Relaxed structures: ZrSeS on GaS

In the stack, the two sheets are strained by up to about 3% to share a cell.

The stack (Ga26S38Se12Zr12), relaxed in r2SCAN+rVV10:
88
Lattice="12.9142 0 0 -6.4571 11.184 0 0 0 25.013" pbc="T T F"
S 7.45 0.287 7.002
S 3.974 1.147 7.002
S 0.497 2.006 7.003
S 9.934 2.867 7.002
S 6.457 3.728 7.002
S 2.981 4.588 7.003
S -0.496 5.449 7.002
S 8.94 6.308 7.003
S 5.464 7.169 7.002
S 1.986 8.03 7.002
S -1.49 8.889 7.002
S -4.968 9.75 7.003
S 4.471 10.611 7.003
Ga 0 0 8.077
Ga 9.436 0.859 8.077
Ga 5.959 1.722 8.079
Ga 2.483 2.583 8.077
Ga -0.994 3.441 8.076
Ga 8.443 4.299 8.079
Ga 4.97 5.162 8.078
Ga 1.492 6.022 8.075
Ga -1.987 6.88 8.076
Ga 7.452 7.742 8.077
Ga 3.973 8.603 8.077
Ga 0.495 9.465 8.076
Ga -2.98 10.323 8.077
Ga 0 -0.001 10.519
Ga 9.436 0.857 10.519
Ga 5.959 1.722 10.52
Ga 2.483 2.582 10.518
Ga -0.994 3.44 10.517
Ga 8.443 4.299 10.52
Ga 4.97 5.163 10.519
Ga 1.492 6.022 10.516
Ga -1.989 6.881 10.517
Ga 7.453 7.744 10.52
Ga 3.974 8.603 10.518
Ga 0.495 9.466 10.517
Ga -2.98 10.324 10.519
S 7.446 0.287 11.597
S 3.974 1.147 11.596
S 0.501 2.008 11.596
S 9.936 2.865 11.594
S 6.458 3.728 11.598
S 2.984 4.592 11.59
S -0.494 5.447 11.584
S 8.94 6.304 11.595
S 5.463 7.172 11.595
S 1.982 8.033 11.587
S -1.493 8.885 11.591
S -4.967 9.749 11.6
S 4.469 10.612 11.599
S 2.461 0.171 14.998
S 8.923 0.17 15.001
S -0.769 2.034 15.002
S 5.691 2.033 14.999
S 2.458 3.894 15.007
S 8.918 3.901 15
S -0.768 5.766 15.012
S 5.691 5.76 15.001
S -3.994 7.63 15.001
S 2.466 7.624 15.01
S -0.763 9.492 15.006
S 5.692 9.488 14.998
Zr 0.31 0.17 16.392
Zr 6.767 0.171 16.393
Zr 3.539 2.034 16.394
Zr 9.996 2.034 16.394
Zr 0.31 3.897 16.394
Zr 6.767 3.898 16.391
Zr -2.919 5.762 16.394
Zr 3.54 5.763 16.395
Zr 0.31 7.627 16.397
Zr 6.768 7.627 16.393
Zr -2.919 9.491 16.392
Zr 3.539 9.49 16.392
Se 4.614 0.171 18.016
Se 11.072 0.17 18.016
Se 1.385 2.033 18.017
Se 7.843 2.034 18.017
Se -1.843 3.897 18.017
Se 4.615 3.897 18.017
Se 1.386 5.762 18.017
Se 7.843 5.763 18.016
Se -1.843 7.627 18.017
Se 4.616 7.626 18.017
Se -5.071 9.491 18.017
Se 1.387 9.491 18.017
